Relaxed point defects in NiSi (P213)

Each is one defect in a periodic cell, named by the atoms that it adds and removes. Nearby atoms may have rearranged, and its site needn't be the most stable one. Unless it was free, the lattice is the bulk crystal's, which may come from another functional.

Sb in place of one Ni atom (Ni35SbSi36), relaxed in r2SCAN:
72
Lattice="0 -4.4643 -8.9286 -8.9286 0 4.4643 -4.4643 8.9286 0" pbc="T T T"
Ni -3.838 0.593 -8.273
Si -1.687 -3.809 -7.439
Ni -5.25 2.82 -7.381
Si -3.788 -2.901 -6.051
Ni -7.393 -0.68 -6.082
Ni -2.929 -0.656 -6.066
Si -8.254 1.549 -6.028
Si -3.791 1.582 -6.045
Ni -7.429 3.781 -6.032
Ni -1.612 -2.899 -5.156
Ni -5.935 -2.817 -5.154
Si -5.131 -0.646 -5.209
Ni -6.022 1.593 -5.154
Si -5.13 3.808 -5.218
Ni -10.47 1.491 -5.136
Si -9.668 3.801 -5.116
Ni -8.148 5.137 -3.865
Si -2.908 -1.52 -3.819
Si -7.218 -1.199 -3.822
Ni -3.808 0.684 -3.843
Ni -8.3 0.779 -3.799
Si -11.885 2.76 -3.8
Si -7.366 2.931 -3.802
Si -2.899 2.888 -3.774
Ni -3.796 5.043 -3.691
Sb -8.044 -3.607 -3.582
Si -1.569 0.652 -2.962
Ni -0.674 -1.616 -2.926
Ni -5.071 -1.487 -2.892
Si -10.498 0.675 -2.922
Si -6.003 0.748 -2.911
Ni -9.604 2.853 -2.905
Ni -5.127 2.901 -2.939
Si -6.008 5.121 -2.918
Ni -9.618 -1.489 -2.827
Si -10.11 5.111 -2.751
Ni -2.944 -0.68 -1.614
Si -3.814 1.541 -1.587
Ni -7.36 3.803 -1.56
Ni -2.883 3.762 -1.557
Ni -7.347 -0.601 -1.51
Si -8.248 1.576 -1.537
Ni -11.758 3.779 -1.485
Si -8.209 6.039 -1.534
Si -3.803 5.959 -1.529
Si -12.751 6.171 -1.185
Ni -1.665 1.553 -0.773
Si -9.661 -0.654 -0.672
Si -5.156 -0.687 -0.678
Ni -10.518 1.545 -0.691
Ni -6.034 1.556 -0.672
Si -9.594 3.74 -0.655
Si -5.154 3.746 -0.715
Ni -6.068 5.976 -0.676
Si -5.206 8.206 -0.715
Ni -10.434 6.038 -0.589
Ni -8.269 0.653 0.635
Ni -3.865 0.667 0.641
Si -7.385 2.901 0.659
Si -2.901 2.889 0.679
Ni -8.269 5.108 0.673
Si -11.817 7.372 0.728
Si -7.44 7.366 0.665
Ni -9.602 2.88 1.535
Ni -5.154 2.89 1.523
Si -6.048 5.121 1.54
Si -6.038 0.687 1.585
Si -10.455 5.114 1.583
Ni -9.617 7.365 1.59
Si -8.273 1.494 2.799
Ni -11.838 8.154 2.86
Si -9.587 3.712 3.816

Sb in place of one Si atom (Ni36SbSi35), relaxed in r2SCAN:
72
Lattice="0 -4.4643 -8.9286 -8.9286 0 4.4643 -4.4643 8.9286 0" pbc="T T T"
Ni -3.793 0.676 -8.262
Si -1.521 -3.789 -7.358
Ni -5.097 2.892 -7.342
Si -3.788 -2.888 -5.986
Ni -7.362 -0.656 -6.037
Ni -2.894 -0.65 -6.033
Si -8.24 1.547 -6.012
Si -3.778 1.541 -6.001
Ni -7.368 3.82 -6.009
Si -5.14 -0.661 -5.179
Ni -6.036 1.584 -5.16
Ni -6.053 -2.885 -5.132
Ni -1.562 -2.899 -5.122
Ni -10.496 1.557 -5.114
Si -9.634 3.796 -5.122
Si -5.15 3.78 -5.142
Ni -8.266 -3.813 -3.802
Si -7.406 -1.556 -3.796
Si -2.9 -1.542 -3.791
Ni -8.284 0.679 -3.821
Ni -3.811 0.666 -3.777
Si -11.836 2.912 -3.784
Si -7.384 2.917 -3.789
Si -2.913 2.911 -3.778
Ni -8.252 5.114 -3.811
Ni -3.816 5.106 -3.784
Ni -5.109 -1.64 -3.052
Si -6.063 0.706 -2.982
Ni -9.616 -1.574 -2.901
Ni -0.677 -1.584 -2.892
Si -10.475 0.683 -2.914
Si -1.533 0.689 -2.925
Ni -9.597 2.894 -2.898
Ni -5.13 2.883 -2.902
Si -10.494 5.127 -2.926
Si -6.01 5.135 -2.918
Ni -2.776 -0.677 -1.578
Ni -7.518 -0.644 -1.647
Si -3.71 1.608 -1.552
Ni -11.835 3.765 -1.569
Ni -7.357 3.786 -1.581
Ni -2.879 3.826 -1.571
Si -12.726 5.992 -1.557
Si -8.231 5.951 -1.595
Si -8.257 1.565 -1.544
Si -3.783 6.014 -1.538
Si -9.642 -0.679 -0.67
Sb -5.168 -0.7 -0.704
Ni -10.502 1.563 -0.66
Ni -1.535 1.56 -0.651
Ni -6.044 1.693 -0.672
Si -9.603 3.747 -0.676
Si -5.128 3.813 -0.696
Ni -6.042 6.028 -0.669
Si -5.118 8.225 -0.667
Ni -10.573 5.873 -0.645
Ni -8.249 0.651 0.664
Ni -3.715 0.75 0.746
Si -7.394 2.932 0.693
Si -2.893 2.946 0.674
Ni -8.262 5.145 0.652
Si -11.907 7.33 0.699
Si -7.32 7.377 0.749
Si -6.012 5.153 1.539
Si -6.023 0.752 1.601
Ni -9.589 2.89 1.573
Ni -5.111 2.93 1.558
Si -10.464 5.14 1.565
Ni -9.613 7.352 1.685
Si -8.246 1.546 2.913
Ni -11.83 8.257 2.886
Si -9.608 3.774 3.782
